Relaxed structures: ZrSe3 on phosphorene

In the stack, the two sheets are strained by up to about 3% to share a cell.

The stack (P44Se48Zr16), relaxed in r2SCAN+rVV10:
108
Lattice="10.8813 0 0 -0.0725 15.1439 0 0 0 25.8562" pbc="T T F"
P 0.182 0.371 7
P 2.286 1.007 6.992
P 8.086 1.747 6.989
P 10.192 2.383 7.002
P 5.114 3.121 7
P 7.217 3.762 6.992
P 2.138 4.5 6.997
P 4.243 5.135 6.995
P 10.047 5.874 6.994
P 1.269 6.516 7.003
P 7.072 7.253 7.005
P 9.178 7.891 6.995
P 4.099 8.629 6.997
P 6.202 9.268 7.001
P 1.126 10.005 6.998
P 3.23 10.646 6.999
P 9.034 11.382 7.002
P 0.257 12.022 6.996
P 6.058 12.761 6.996
P 8.163 13.396 7
P 3.084 14.135 6.997
P 5.189 14.776 6.996
P 5.622 0.364 9.084
P 7.728 1.012 9.075
P 2.645 1.745 9.078
P 4.752 2.386 9.091
P 10.552 3.122 9.092
P 1.777 3.762 9.085
P 7.578 4.494 9.082
P 9.684 5.142 9.08
P 4.603 5.874 9.081
P 6.709 6.515 9.095
P 1.631 7.251 9.095
P 3.737 7.892 9.084
P 9.54 8.624 9.081
P 0.763 9.273 9.087
P 6.564 10.005 9.09
P 8.671 10.643 9.091
P 3.593 11.379 9.09
P 5.699 12.024 9.084
P 0.618 12.757 9.082
P 2.723 13.401 9.087
P 8.525 14.136 9.089
P 10.632 14.775 9.087
Se 2.603 1.112 12.629
Se 4.952 1.122 12.647
Se 8.043 1.113 12.631
Se 10.392 1.12 12.642
Se 2.59 4.908 12.618
Se 4.938 4.901 12.646
Se 8.03 4.904 12.626
Se 10.379 4.905 12.648
Se 2.571 8.688 12.616
Se 4.916 8.69 12.64
Se 8.011 8.687 12.615
Se 10.357 8.691 12.647
Se 2.548 12.469 12.625
Se 4.895 12.48 12.646
Se 7.989 12.472 12.618
Se 10.335 12.478 12.641
Zr 3.758 3.011 14.26
Zr 9.201 3.007 14.261
Zr 3.743 6.794 14.258
Zr 9.183 6.796 14.262
Zr 3.723 10.579 14.261
Zr 9.162 10.584 14.259
Zr 3.704 14.369 14.263
Zr 9.145 14.367 14.259
Se 1.039 3.01 15.228
Se 6.48 3.011 15.228
Se 1.021 6.796 15.228
Se 6.462 6.797 15.228
Se 1.003 10.583 15.228
Se 6.443 10.583 15.229
Se 0.984 14.369 15.229
Se 6.425 14.369 15.229
Se 3.764 1.116 16.243
Se 9.205 1.116 16.243
Se 3.745 4.902 16.243
Se 9.186 4.902 16.242
Se 3.727 8.688 16.242
Se 9.167 8.688 16.242
Se 3.709 12.474 16.241
Se 9.149 12.474 16.243
Zr 1.043 1.117 17.212
Zr 6.483 1.117 17.212
Zr 1.025 4.903 17.212
Zr 6.465 4.903 17.212
Zr 1.007 8.689 17.212
Zr 6.447 8.689 17.212
Zr 0.988 12.475 17.212
Zr 6.429 12.475 17.212
Se 5.29 3.008 18.826
Se 10.731 3.008 18.826
Se 5.272 6.794 18.826
Se 10.713 6.794 18.826
Se 5.254 10.58 18.826
Se 10.694 10.58 18.826
Se 5.236 14.366 18.826
Se 10.677 14.366 18.826
Se 2.195 3.01 18.851
Se 7.636 3.01 18.851
Se 2.177 6.796 18.851
Se 7.618 6.796 18.851
Se 2.159 10.582 18.851
Se 7.6 10.582 18.851
Se 2.141 14.368 18.851
Se 7.581 14.368 18.851
